Relaxed surfaces of CuNa3Nb2Sb2O12 (P-1)

Miller indices refer to the conventional cell with roughly a = 5.3 Å, b = 5.3 Å, c = 21.6 Å, alpha = 95.1°, beta = 93.6°, gamma = 60.0°. A slab's termination, or an adsorbate's site, needn't be the most stable one. Unless it was free, the lattice is the bulk crystal's, which may come from another functional.

A (001) slab with CO added as an adsorbate (1 C, 2 Cu, 6 Na, 4 Nb, 25 O and 4 Sb atoms), relaxed in r2SCAN with the first 11 atoms held:
42
Lattice="5.3352 0 0 -2.6642 4.6264 0 0 0 35.4965" pbc="T T F"
Na -1.596 4.494 6.401
O 2.08 1.661 7.228
O -0.554 2.718 7.23
O 1.678 4.473 7.228
Sb 3.735 1.408 8.293
Sb 1.068 2.951 8.389
O 0.021 1.623 9.464
O 2.738 2.704 9.465
O 0.447 4.522 9.465
Na -1.602 4.491 10.578
Na 3.738 1.405 11.44
O -0.593 3.251 12.438
O 1.647 1.35 12.484
O 2.177 4.23 12.458
Nb 1.074 2.978 13.305
Nb -1.523 4.493 13.848
O 0.471 1.477 14.689
O 2.682 3.177 14.695
O 0.103 4.201 14.665
Cu 0.193 1.518 16.483
Cu 2.451 3.116 16.501
O 2.54 0.433 18.319
O -0.039 1.458 18.289
O 2.173 3.156 18.295
Nb 4.167 0.141 19.136
Nb 1.57 1.656 19.679
O 0.466 0.404 20.526
O 3.236 1.382 20.546
O 0.997 3.284 20.5
Na -1.095 3.229 21.542
Na 4.244 0.143 22.409
O 2.19 0.111 23.513
O -0.095 1.931 23.52
O 2.623 3.007 23.515
Sb 1.577 1.682 24.591
Sb -1.096 3.229 24.688
O 0.571 2.989 25.742
O 0.961 0.164 25.756
O 3.202 1.912 25.753
Na 4.245 0.147 26.669
C 0.578 2.941 28.438
O 0.037 1.981 28.68

A (001) slab with CO added as an adsorbate (1 C, 2 Cu, 6 Na, 4 Nb, 25 O and 4 Sb atoms), relaxed in r2SCAN with the first 11 atoms held:
42
Lattice="5.3352 0 0 -2.6642 4.6264 0 0 0 35.4965" pbc="T T F"
Na -1.596 4.494 6.401
O 2.08 1.661 7.228
O -0.554 2.718 7.23
O 1.678 4.473 7.228
Sb 3.735 1.408 8.293
Sb 1.068 2.951 8.389
O 0.021 1.623 9.464
O 2.738 2.704 9.465
O 0.447 4.522 9.465
Na -1.602 4.491 10.578
Na 3.738 1.405 11.44
O -0.593 3.253 12.438
O 1.647 1.35 12.485
O 2.177 4.23 12.458
Nb 1.074 2.978 13.305
Nb -1.523 4.494 13.848
O 0.469 1.478 14.688
O 2.682 3.177 14.695
O 0.103 4.202 14.666
Cu 0.184 1.519 16.481
Cu 2.448 3.119 16.501
O 2.528 0.436 18.316
O -0.051 1.462 18.286
O 2.163 3.16 18.294
Nb 4.155 0.144 19.134
Nb 1.558 1.66 19.677
O 0.454 0.409 20.524
O 3.224 1.385 20.544
O 0.985 3.288 20.497
Na -1.106 3.233 21.54
Na 4.233 0.148 22.407
O 2.179 0.116 23.513
O -0.106 1.938 23.519
O 2.612 3.012 23.514
Sb 1.566 1.687 24.59
Sb -1.108 3.234 24.687
O 0.559 2.993 25.743
O 0.948 0.169 25.754
O 3.19 1.917 25.753
Na 4.232 0.151 26.677
C 0.533 2.844 28.405
O -0.018 1.875 28.585

A (001) slab with H2O added as an adsorbate (2 Cu, 2 H, 6 Na, 4 Nb, 25 O and 4 Sb atoms), relaxed in r2SCAN with the first 11 atoms held:
43
Lattice="5.3352 0 0 -2.6642 4.6264 0 0 0 35.4965" pbc="T T F"
Na -1.596 4.494 6.401
O 2.08 1.661 7.228
O -0.554 2.718 7.23
O 1.678 4.473 7.228
Sb 3.735 1.408 8.293
Sb 1.068 2.951 8.389
O 0.021 1.623 9.464
O 2.738 2.704 9.465
O 0.447 4.522 9.465
Na -1.602 4.491 10.578
Na 3.738 1.405 11.44
O -0.592 3.251 12.438
O 1.647 1.349 12.485
O 2.178 4.23 12.459
Nb 1.074 2.977 13.305
Nb -1.521 4.492 13.849
O 0.47 1.476 14.69
O 2.683 3.174 14.693
O 0.105 4.201 14.666
Cu 0.199 1.509 16.484
Cu 2.468 3.115 16.5
O 2.563 0.423 18.319
O -0.016 1.45 18.292
O 2.197 3.147 18.295
Nb 4.189 0.131 19.137
Nb 1.593 1.647 19.68
O 0.489 0.394 20.526
O 3.259 1.371 20.547
O 1.021 3.275 20.501
Na -1.071 3.22 21.541
Na 4.272 0.132 22.412
O 2.216 0.099 23.523
O -0.053 1.919 23.512
O 2.666 3.002 23.512
Sb 1.615 1.679 24.587
Sb -1.052 3.207 24.69
O 3.244 1.887 25.737
O 0.611 2.971 25.743
O 0.999 0.149 25.775
Na 4.254 0.12 26.767
H 1.831 0.213 27.356
O 2.349 0.222 28.193
H 2.216 1.108 28.54

A (001) slab (2 Cu, 6 Na, 4 Nb, 24 O and 4 Sb atoms), relaxed in r2SCAN with the first 11 atoms held:
40
Lattice="5.3352 0 0 -2.6642 4.6264 0 0 0 35.4965" pbc="T T F"
Na -1.596 4.494 6.401
O 2.08 1.661 7.228
O -0.554 2.718 7.23
O 1.678 4.473 7.228
Sb 3.735 1.408 8.293
Sb 1.068 2.951 8.389
O 0.021 1.623 9.464
O 2.738 2.704 9.465
O 0.447 4.522 9.465
Na -1.602 4.491 10.578
Na 3.738 1.405 11.44
O -0.592 3.252 12.438
O 1.648 1.35 12.485
O 2.177 4.23 12.457
Nb 1.074 2.978 13.305
Nb -1.522 4.494 13.848
O 0.469 1.478 14.688
O 2.682 3.177 14.696
O 0.103 4.204 14.665
Cu 0.189 1.513 16.482
Cu 2.452 3.117 16.501
O 2.538 0.427 18.317
O -0.042 1.454 18.288
O 2.172 3.152 18.295
Nb 4.164 0.136 19.134
Nb 1.567 1.652 19.678
O 0.464 0.398 20.524
O 3.233 1.378 20.545
O 0.992 3.279 20.498
Na -1.097 3.225 21.544
Na 4.245 0.14 22.403
O 2.196 0.111 23.517
O -0.093 1.93 23.517
O 2.624 3.008 23.518
Sb 1.576 1.682 24.593
Sb -1.091 3.225 24.689
O 0.967 0.16 25.755
O 3.199 1.915 25.752
O 0.564 2.971 25.754
Na 4.24 0.139 26.58
